Relaxed structures from a DFT study of the 180° domain wall on (100) in tetragonal PbTi0.667Hf0.333O3

They can include metastable forms and reference structures, such as a clean host or a free molecule. Learned potentials proposed many of the starting structures, and made any amorphous part.

The alloy with the wall at one place (Hf12O108Pb36Ti24), relaxed in r2SCAN+rVV10:
180
Lattice="8.3007 0 0.0048 0 7.9261 0.0006 0.0208 0.0025 35.7723" pbc="T T T"
O 1.941 6.058 0.02
O 4.154 1.957 1.938
Ti 1.905 5.93 1.881
O 6.319 0.094 1.963
Hf 1.98 1.979 1.986
Ti 6.011 1.953 1.956
O 8.238 2.154 2.014
O 6.18 3.933 2.006
Hf 6.069 5.948 1.963
O 8.301 5.934 2.008
O 4.049 6.099 2.01
O 2.13 4.067 2.088
O 1.975 7.884 2.153
Pb 7.982 3.878 3.8
O 6.281 2.004 3.911
Pb 3.736 7.773 3.931
Pb 7.983 7.879 3.856
Pb 3.704 4.046 4.002
O 2.159 5.962 4.041
O 6.295 6.038 4.027
O 2.114 2.083 4.083
Hf 6.042 2.005 5.928
Ti 1.818 5.952 5.934
O 4.228 5.996 5.947
Ti 6.019 5.969 5.939
O 2.116 0.049 5.992
O 0.049 2.031 6.005
Ti 1.873 1.981 5.955
O 2.139 4.011 6.026
O 6.334 4.052 6.007
O 0.054 5.991 5.976
O 6.356 7.907 6.03
O 4.076 2.035 6.065
Pb 3.744 0.048 7.831
Pb 3.745 3.929 7.834
Pb 7.959 3.995 7.85
O 2.173 6.009 7.864
O 6.364 5.979 7.901
Pb 7.964 7.92 7.858
O 2.131 2.024 7.994
O 6.362 2.029 8.033
Ti 1.853 2.016 9.912
Ti 6.055 2.018 9.915
Hf 1.965 5.979 9.91
O 4.134 5.997 9.928
Hf 6.11 5.977 9.933
O 2.212 0.118 9.972
O 6.362 0.107 10.038
O 0.09 2.017 10.035
O 4.274 2.012 10.002
O 2.213 3.921 9.978
O 6.358 3.925 10.043
O 8.28 5.98 9.983
Pb 3.843 0.131 11.822
Pb 3.835 3.923 11.842
Pb 7.941 0.103 11.91
Pb 7.932 3.965 11.927
O 2.268 5.991 11.937
O 2.238 2.008 11.969
O 6.381 2.009 12.005
O 6.335 5.968 12.036
O 0.141 2.012 13.941
Ti 1.919 2.033 13.887
Ti 6.085 2.039 13.91
O 2.3 3.931 13.936
Hf 1.959 5.993 13.922
Ti 6.105 6.014 13.92
O 6.369 0.036 13.983
O 2.274 0.114 13.994
O 4.309 2.003 13.97
O 6.347 3.973 13.993
O 4.3 5.975 13.996
O 8.299 5.956 14.008
Pb 7.943 0.086 15.845
Pb 3.926 0.159 15.8
Pb 3.957 4.03 15.786
Pb 7.934 4.073 15.849
O 2.278 2.05 15.929
O 6.399 1.966 15.913
O 2.348 5.917 15.932
O 6.363 5.952 15.95
Ti 2.012 2.075 17.801
O 6.376 0.011 17.873
O 2.268 0.112 17.916
O 0.188 1.99 17.925
O 4.3 1.999 17.942
Ti 6.098 2.082 17.857
O 6.4 3.942 17.852
Hf 2.071 6.018 17.918
Ti 6.153 6.089 17.882
O 2.256 3.929 18.018
O 0.059 5.912 17.964
O 4.309 5.938 17.986
Pb 8.185 4.142 19.611
Pb 0.07 0.337 19.725
Pb 4.048 0.298 19.836
O 6.392 1.959 19.776
O 6.314 5.812 19.825
O 2.134 1.866 19.927
Pb 4.143 4.237 19.883
O 2.236 5.947 19.992
O 4.084 1.988 21.828
Hf 6.38 2.009 21.846
Ti 2.196 2.104 21.815
O 5.989 0.009 21.856
O 0.095 1.857 21.879
O 0.122 5.965 21.921
Hf 6.427 5.99 21.869
Ti 2.181 6.051 21.87
O 2.062 3.932 21.953
O 6.114 3.984 21.969
O 4.091 5.844 21.962
O 2.164 7.898 22.026
Pb 4.349 0.076 23.719
Pb 0.448 0.122 23.841
Pb 4.359 4.148 23.756
O 6.082 1.891 23.872
O 2.033 1.971 23.908
Pb 0.455 4.05 23.86
O 2.027 5.874 23.922
O 6.099 5.977 23.955
Ti 2.269 2.018 25.833
O 8.207 5.928 25.846
Ti 2.282 5.985 25.842
Ti 6.426 5.965 25.82
O 0.023 1.967 25.889
O 4.066 1.971 25.911
Hf 6.339 1.995 25.852
O 1.978 3.952 25.874
O 4.051 5.946 25.916
O 1.984 7.92 25.855
O 6.087 4.039 25.951
O 6.108 7.864 26.024
Pb 0.347 0.067 27.691
Pb 0.348 3.926 27.696
O 1.949 1.972 27.832
Pb 4.5 4.025 27.806
O 1.907 5.937 27.763
Pb 4.499 7.885 27.815
O 6.035 2.012 27.942
O 6.1 5.925 27.903
O 1.879 0.061 29.814
Ti 2.249 1.978 29.763
Ti 6.363 1.967 29.812
O 8.129 1.989 29.829
O 1.87 3.901 29.806
Hf 2.169 5.938 29.797
Ti 6.366 5.929 29.77
O 6.087 0.009 29.869
O 4.021 1.993 29.87
O 6.097 3.977 29.908
O 4.14 5.964 29.867
O 8.175 5.951 29.867
O 1.835 1.993 31.703
Pb 0.221 3.875 31.668
Pb 4.519 3.947 31.721
Pb 4.496 7.839 31.685
Pb 0.245 7.91 31.684
O 6.071 1.997 31.821
O 6.071 5.992 31.825
O 1.864 5.966 31.851
Ti 6.279 1.883 33.739
Hf 2.142 1.97 33.724
Ti 2.151 5.891 33.739
Ti 6.369 5.884 33.728
O 6.088 0.025 33.796
O 8.136 2.011 33.799
O 1.896 4.032 33.776
O 6.072 4.007 33.759
O 3.967 5.991 33.81
O 8.151 5.982 33.847
O 1.845 7.872 33.792
O 4.137 2.028 33.853
Pb 4.348 3.815 35.582
Pb 4.199 7.685 35.595
Pb 0.09 7.751 35.598
O 6.167 2.128 35.747
Pb 8.194 3.672 35.741
O 6.028 6.002 35.672
O 1.866 2.022 35.75

The alloy with the wall at one place (Hf12O108Pb36Ti24), relaxed in r2SCAN+rVV10:
180
Lattice="8.3007 0 0 0 7.9261 0 -0.0091 0.0399 35.7005" pbc="T T T"
Pb 0.121 0.285 0.043
O 2.063 1.845 0.009
Pb 0.038 4.21 0.108
O 1.968 5.902 0.105
O 0.089 2.032 1.861
O 6.52 0.012 1.963
O 4.086 1.83 1.974
Hf 6.106 2.009 1.972
Ti 1.973 2.111 1.979
O 2.137 3.923 2.04
O 0.082 5.809 2.037
O 4.061 5.979 2.022
Hf 6.058 5.999 2
Ti 1.991 6.061 2.008
O 6.333 3.986 2.053
O 1.988 7.895 2.077
Pb 3.72 0.144 4.009
Pb 8.062 0.06 3.984
O 6.409 1.899 3.987
O 2.122 1.963 3.976
Pb 3.72 4.071 4.002
Pb 8.091 4.177 3.964
O 2.135 5.876 4.013
O 6.391 5.982 4.069
O 4.123 1.944 5.946
O 2.185 3.954 5.943
O 4.237 5.949 5.919
O 2.147 7.922 5.936
O 0.09 1.979 6.004
Ti 1.891 2.048 5.968
Hf 6.1 2.025 5.976
O 6.362 4.053 6.021
O 0.119 5.925 6.014
Ti 1.896 6.014 5.969
Ti 6.012 5.984 5.964
O 6.396 7.875 6.063
Pb 3.782 0.156 7.9
O 2.192 1.98 7.897
Pb 3.767 3.981 7.897
O 2.239 5.918 7.863
Pb 7.963 0.054 7.953
O 6.401 1.965 8.035
Pb 7.967 4.126 7.958
O 6.327 5.931 7.986
O 2.179 0.084 9.811
O 2.178 3.909 9.808
O 4.275 1.949 9.904
Ti 1.872 2.041 9.911
Ti 6.079 2.112 9.916
Hf 2.007 5.998 9.94
Ti 6.091 6.056 9.885
O 0.06 1.961 9.982
O 6.269 3.958 9.967
O 4.231 5.932 9.985
O 8.277 5.898 9.962
O 6.317 7.902 9.954
Pb 8.102 0.25 11.827
Pb 4.207 0.334 11.839
O 2.131 1.92 11.787
O 6.197 1.868 11.891
Pb 4.307 4.221 11.914
Pb 8.17 4.298 11.905
O 6.21 5.859 11.906
O 2.027 5.866 11.972
Hf 2.106 2.044 13.817
O 8.184 1.981 13.773
O 6.094 3.935 13.826
O 4.072 5.931 13.813
O 4.14 1.926 13.855
Ti 6.327 2.091 13.882
O 8.132 5.901 13.898
Ti 2.264 6.006 13.85
Ti 6.314 6.082 13.872
O 1.923 7.869 13.928
O 6.167 7.922 13.878
O 1.948 4.059 13.983
Pb 4.446 0.207 15.836
O 6.118 2.002 15.816
Pb 4.47 3.988 15.824
Pb 0.287 4.163 15.811
O 6.034 5.892 15.779
Pb 0.305 7.918 15.808
O 1.833 1.938 15.855
O 1.923 5.98 15.886
O 4.106 1.955 17.749
O 6.063 0.087 17.806
Ti 6.363 2.023 17.841
O 6.004 3.93 17.826
O 8.271 5.932 17.845
Ti 2.196 5.987 17.805
Hf 6.313 5.984 17.828
Hf 2.143 2.022 17.861
O 8.159 2.026 17.888
O 1.934 4.058 17.891
O 4.013 5.984 17.855
O 1.881 7.887 17.91
Pb 4.421 0.055 19.788
O 6.02 2.001 19.768
Pb 4.42 4.031 19.81
O 1.927 1.993 19.925
Pb 0.341 4.096 19.854
O 1.903 5.968 19.854
O 5.995 5.966 19.871
Pb 0.348 7.905 19.875
Ti 2.191 2.032 21.83
O 4.004 2.004 21.847
Hf 6.318 2.018 21.808
O 1.925 3.99 21.82
O 5.993 4.049 21.81
Ti 2.237 5.989 21.788
O 3.995 5.973 21.801
Ti 6.345 5.982 21.814
O 8.127 5.966 21.765
O 1.919 7.949 21.829
O 5.999 7.903 21.816
O 8.277 2.005 21.882
Pb 0.338 0.1 23.731
Pb 0.337 3.964 23.735
O 1.89 5.961 23.694
O 6.023 5.971 23.733
Pb 4.418 0.045 23.795
O 1.923 2.014 23.817
Pb 4.417 4.018 23.802
O 6.009 2.01 23.875
O 8.259 5.971 25.739
O 1.876 0.114 25.765
O 6.014 0.105 25.84
Ti 2.23 2.021 25.796
O 3.991 2.012 25.837
Ti 6.342 2.022 25.795
O 8.117 2.011 25.826
O 1.876 3.92 25.776
O 6.019 3.927 25.836
Hf 2.122 5.985 25.753
O 4.109 5.968 25.756
Hf 6.29 5.984 25.791
Pb 0.275 0.148 27.743
Pb 0.278 3.935 27.747
Pb 4.479 0.103 27.821
O 1.864 2.006 27.784
O 6.022 2.008 27.82
Pb 4.484 3.986 27.834
O 1.84 5.986 27.767
O 6.06 5.968 27.86
O 1.83 3.934 29.737
O 6.05 0.042 29.785
O 1.845 0.118 29.785
Ti 2.205 2.038 29.767
O 3.981 2.014 29.758
Ti 6.347 2.048 29.768
O 8.118 2.01 29.765
O 6.068 3.976 29.787
Hf 2.16 5.999 29.763
O 4.12 5.96 29.816
Ti 6.335 6.017 29.776
O 8.128 5.978 29.788
Pb 4.504 0.092 31.723
Pb 0.232 0.181 31.726
O 6.043 1.98 31.724
O 1.854 2.051 31.737
Pb 0.213 4.019 31.718
Pb 4.505 4.092 31.724
O 1.782 5.922 31.758
O 6.079 5.954 31.756
O 1.89 0.122 33.688
O 3.98 2.003 33.724
O 8.145 2.002 33.739
Ti 2.168 2.086 33.68
Ti 6.35 2.093 33.702
O 6.061 3.959 33.662
Ti 6.316 6.099 33.719
O 6.083 7.947 33.656
O 1.887 3.939 33.777
O 4.096 5.908 33.764
Hf 2.085 6.033 33.755
O 8.147 5.962 33.784
Pb 4.273 4.213 35.486
Pb 4.055 0.372 35.635
O 6.07 1.966 35.596
O 6.141 5.851 35.641

The alloy with the wall at one place (Hf12O108Pb36Ti24), relaxed in r2SCAN+rVV10:
180
Lattice="8.3007 0 0 0 7.9261 0 -0.0091 0.0399 35.7005" pbc="T T T"
Pb 0.109 0.31 0.044
Pb 0.04 4.202 0.121
O 2.07 5.83 0.1
O 0.132 2.015 1.841
O 6.532 0.023 1.962
O 4.128 1.872 1.953
Hf 6.144 2.019 1.978
Ti 2 2.107 2.004
O 6.423 3.99 2.034
O 0.126 5.856 1.991
O 4.123 5.924 1.975
Hf 6.125 6.004 2.015
Ti 2 6.065 2.021
O 2.078 7.897 2.025
O 2.165 3.923 2.052
Pb 3.747 0.125 4.037
O 2.154 1.947 3.963
O 6.46 1.932 3.99
Pb 3.754 4.068 4.02
Pb 8.085 4.131 4.049
O 2.197 5.911 3.996
Pb 8.078 0.048 4.058
O 6.428 5.978 4.069
O 4.146 1.952 5.929
O 2.211 3.961 5.919
O 4.267 5.952 5.917
O 2.19 7.927 5.929
O 0.124 1.99 5.978
Ti 1.921 2.038 5.984
Hf 6.117 2.014 5.99
O 6.4 4.049 5.995
O 0.152 5.942 5.976
Ti 1.92 5.998 5.972
Ti 6.041 5.976 5.989
O 6.422 7.879 6.034
Pb 3.807 0.096 7.913
O 2.219 1.991 7.9
Pb 3.806 3.964 7.924
O 2.267 5.936 7.861
O 6.407 1.992 8.034
Pb 7.942 4.051 8.04
O 6.337 5.943 7.966
Pb 7.943 7.929 8.037
O 2.247 0.077 9.853
O 0.124 1.994 9.925
Ti 1.895 2.006 9.903
O 4.272 1.99 9.869
Ti 6.031 2.016 9.943
O 2.253 3.92 9.851
O 6.331 3.973 9.943
O 8.284 5.943 9.893
Hf 1.948 5.968 9.928
O 4.252 5.952 9.921
Ti 6.057 5.982 9.914
O 6.335 7.932 9.928
O 2.259 1.993 11.796
Pb 3.865 0.044 11.916
Pb 7.875 0.048 11.913
O 6.337 1.972 11.873
Pb 3.868 4.026 11.932
Pb 7.876 4.006 11.893
O 2.252 5.948 11.948
O 6.327 5.954 11.881
Hf 1.927 2.011 13.832
O 4.24 1.994 13.795
O 6.323 3.968 13.797
O 0.087 5.953 13.831
O 2.25 7.879 13.838
O 6.297 7.93 13.831
Ti 6.046 2.029 13.874
O 8.261 1.974 13.864
O 2.232 4.048 13.866
O 4.271 5.939 13.892
Ti 1.856 5.976 13.88
Ti 6.043 5.995 13.853
O 2.253 1.947 15.837
O 6.291 2.016 15.786
Pb 7.89 3.967 15.796
O 6.349 5.891 15.754
O 2.181 5.968 15.845
Pb 7.9 0.163 15.852
Pb 3.827 4.15 15.88
Pb 3.827 7.924 15.871
O 6.204 0.077 17.669
O 8.264 1.876 17.831
O 6.319 3.906 17.754
O 2.075 4.054 17.829
Ti 1.899 6.018 17.814
Hf 6.15 5.99 17.846
O 2.203 7.872 17.837
Hf 1.975 2.043 17.853
O 4.197 2.005 17.895
Ti 6.057 2.041 17.861
O 4.116 5.869 17.851
O 0.042 5.994 17.856
O 6.171 1.865 19.758
O 1.972 5.885 19.822
Pb 4.128 0.208 19.87
Pb 0.03 0.306 19.866
O 1.989 1.874 19.911
Pb 0.156 4.233 19.934
Pb 4.069 4.331 19.858
O 6.104 5.938 19.881
O 3.954 5.969 21.73
O 4.002 1.961 21.785
O 8.246 1.956 21.783
Ti 2.146 2.101 21.846
Hf 6.234 2.069 21.81
O 1.916 3.953 21.755
O 6.017 4.07 21.834
O 8.16 5.93 21.751
Ti 6.343 6.02 21.807
Ti 2.147 6.094 21.799
O 1.93 7.934 21.856
O 6.024 7.9 21.851
O 1.906 5.881 23.686
O 5.992 5.967 23.735
Pb 4.42 0.086 23.827
Pb 0.286 0.196 23.791
O 1.893 2.021 23.791
Pb 0.297 4.032 23.816
Pb 4.398 4.109 23.827
O 6.01 1.985 23.874
O 1.871 0.116 25.721
O 4.1 5.941 25.742
O 8.252 5.945 25.668
O 6.001 0.103 25.833
Ti 2.224 2.033 25.819
O 3.983 2.016 25.823
Ti 6.328 2.034 25.804
O 8.108 2 25.792
O 1.857 3.921 25.764
O 6.019 3.929 25.807
Hf 2.111 6.002 25.758
Hf 6.282 5.994 25.803
Pb 0.27 0.176 27.813
O 1.863 2 27.765
O 6.028 2.01 27.813
Pb 0.281 3.941 27.795
O 1.821 5.979 27.76
Pb 4.485 0.12 27.864
Pb 4.488 4.003 27.872
O 6.076 5.95 27.856
O 1.857 0.117 29.748
O 3.998 2.008 29.747
O 8.132 2 29.749
O 1.85 3.929 29.71
O 6.061 0.037 29.76
Ti 2.221 2.039 29.801
Ti 6.355 2.056 29.784
O 6.085 3.97 29.785
O 4.128 5.949 29.792
Hf 2.167 5.999 29.763
Ti 6.351 6.019 29.79
O 8.143 5.976 29.782
O 1.886 2.034 31.725
O 6.07 1.955 31.715
O 6.094 5.96 31.746
Pb 4.53 0.09 31.759
Pb 0.24 0.204 31.779
Pb 0.229 4.022 31.783
Pb 4.52 4.11 31.775
O 1.819 5.921 31.754
O 6.15 3.958 33.613
O 1.936 0.122 33.687
O 4.034 1.998 33.709
O 8.171 1.978 33.715
Ti 2.224 2.087 33.71
Ti 6.36 2.114 33.716
O 1.91 3.934 33.727
Ti 6.337 6.088 33.741
O 6.114 7.93 33.653
O 4.13 5.886 33.76
Hf 2.113 6.037 33.752
O 8.186 5.964 33.78
O 6.147 1.954 35.6
O 6.188 5.845 35.642
Pb 4.069 0.386 35.685
O 2.101 1.915 35.69
Pb 4.17 4.316 35.656

The alloy with the wall at one place (Hf12O108Pb36Ti24), relaxed in r2SCAN+rVV10:
180
Lattice="8.3007 0 0 0 7.9261 0 -0.0091 0.0399 35.7005" pbc="T T T"
Pb 0.112 0.279 0.02
O 2.049 1.828 0.034
Pb 0.019 4.218 0.081
O 1.932 5.936 0.116
O 0.073 2.025 1.888
O 6.5 0.005 1.971
O 4.07 1.827 1.994
Hf 6.088 2.003 1.977
Ti 1.955 2.106 1.966
O 2.121 3.924 2.046
O 4.04 5.984 2.035
Hf 6.034 5.992 2.001
Ti 1.972 6.055 2.01
O 6.316 3.982 2.086
O 0.066 5.809 2.063
O 1.971 7.895 2.128
Pb 8.056 0.047 3.949
Pb 8.073 4.16 3.941
Pb 3.701 0.132 3.989
O 6.39 1.889 3.994
O 2.111 1.979 4.004
Pb 3.699 4.055 3.999
O 2.12 5.867 4.03
O 6.37 5.988 4.076
O 4.228 5.945 5.941
O 0.077 1.983 6.016
Ti 1.872 2.034 5.962
O 4.113 1.957 5.975
Hf 6.091 2.011 5.98
O 2.171 3.957 5.977
O 6.346 4.048 6.041
O 0.097 5.94 6.015
Ti 1.865 5.997 5.967
Ti 6.005 5.976 5.964
O 2.145 7.925 5.955
O 6.36 7.873 6.1
Pb 3.778 0.096 7.846
O 2.189 1.981 7.931
Pb 3.775 3.958 7.856
O 2.234 5.942 7.876
O 6.385 1.999 8.05
Pb 7.92 4.055 7.971
O 6.314 5.938 7.998
Pb 7.921 7.925 7.977
O 2.238 0.078 9.905
Ti 1.872 2.004 9.884
O 4.274 1.989 9.918
Ti 6.036 2.016 9.935
O 2.248 3.921 9.896
O 8.27 5.945 9.934
Hf 1.933 5.968 9.918
Ti 6.05 5.978 9.894
O 0.103 1.999 9.952
O 6.314 3.977 9.989
O 4.242 5.96 9.964
O 6.324 7.936 9.968
Pb 3.871 0.052 11.821
O 2.259 1.999 11.809
Pb 3.872 3.997 11.832
Pb 7.88 0.028 11.866
O 6.345 1.982 11.905
Pb 7.882 4.014 11.857
O 6.335 5.964 11.912
O 2.247 5.958 11.959
Hf 1.946 2.011 13.825
O 4.258 2.006 13.823
O 6.336 3.978 13.848
Ti 6.047 5.989 13.839
O 6.323 0.019 13.869
Ti 6.059 2.022 13.855
O 8.281 1.992 13.915
O 2.252 4.053 13.904
O 0.114 5.962 13.851
Ti 1.883 5.974 13.857
O 4.281 5.957 13.92
O 2.258 7.886 13.901
Pb 7.923 3.948 15.749
Pb 7.928 0.13 15.773
O 2.312 1.997 15.848
O 6.303 2.019 15.826
Pb 3.846 4.09 15.794
O 6.388 5.937 15.769
Pb 3.837 7.907 15.804
O 2.22 5.966 15.871
O 6.351 0.09 17.795
O 0.014 1.951 17.801
Ti 6.067 2.026 17.822
O 6.409 3.934 17.833
O 0.115 6.002 17.847
Ti 1.923 5.991 17.785
Hf 6.128 5.986 17.814
Hf 1.97 2.027 17.853
O 4.264 2.029 17.896
O 2.196 4.062 17.903
O 4.163 5.923 17.888
O 2.264 7.89 17.868
Pb 8.007 0.121 19.745
Pb 3.797 0.023 19.826
O 6.392 1.976 19.765
Pb 7.994 4.058 19.792
Pb 3.827 4.177 19.778
O 2.204 5.986 19.849
O 2.202 1.927 19.922
O 6.439 5.971 19.859
O 6.419 4.05 21.739
Hf 6.153 2.042 21.813
Ti 1.987 2.132 21.809
O 2.156 3.971 21.776
O 4.271 5.914 21.766
Ti 6.096 6.035 21.801
Ti 1.91 6.069 21.772
O 6.338 7.897 21.804
O 0.116 1.965 21.866
O 4.141 1.976 21.933
O 0.117 5.964 21.874
O 2.201 7.922 21.87
Pb 3.957 0.287 23.689
Pb 4.062 4.248 23.674
Pb 8.228 4.261 23.694
O 2.197 5.849 23.687
O 6.217 5.818 23.719
Pb 0.099 0.342 23.825
O 2.08 1.933 23.824
O 6.288 1.986 23.884
O 8.28 5.958 25.602
O 1.968 0.11 25.777
O 4.052 2.031 25.814
Ti 2.261 2.069 25.804
Ti 6.361 2.05 25.767
O 1.924 3.915 25.839
O 4.136 5.863 25.757
Hf 2.103 6.007 25.757
Hf 6.242 6.023 25.77
O 6.082 0.11 25.915
O 8.181 1.942 25.856
O 6.175 3.921 25.944
Pb 0.274 0.205 27.747
Pb 0.28 3.945 27.729
Pb 4.503 0.157 27.807
O 1.91 1.985 27.804
Pb 4.519 4.007 27.794
O 1.819 5.978 27.769
O 6.033 1.998 27.861
O 6.112 5.96 27.866
O 1.835 3.934 29.748
O 6.058 0.038 29.806
O 1.865 0.119 29.824
Ti 2.222 2.046 29.768
O 3.998 2.016 29.789
O 8.134 1.996 29.767
Ti 6.354 2.058 29.772
O 6.098 3.977 29.824
O 4.134 5.948 29.808
Hf 2.173 6.003 29.758
Ti 6.341 6.028 29.768
O 8.14 5.979 29.827
Pb 4.507 0.095 31.716
Pb 0.233 0.181 31.702
O 6.053 1.97 31.744
Pb 0.199 4.047 31.682
Pb 4.507 4.099 31.708
O 1.855 2.067 31.755
O 1.806 5.904 31.762
O 6.07 5.961 31.773
O 1.879 0.124 33.701
O 3.967 2.003 33.74
Ti 2.151 2.09 33.668
Ti 6.352 2.095 33.703
O 6.051 3.958 33.673
Ti 6.307 6.103 33.721
O 6.082 7.949 33.687
O 8.147 2.01 33.766
O 1.894 3.942 33.83
O 4.092 5.917 33.787
Hf 2.081 6.033 33.759
O 8.143 5.954 33.785
Pb 4.271 4.182 35.461
Pb 4.053 0.368 35.615
O 6.053 1.977 35.605
O 6.145 5.837 35.651
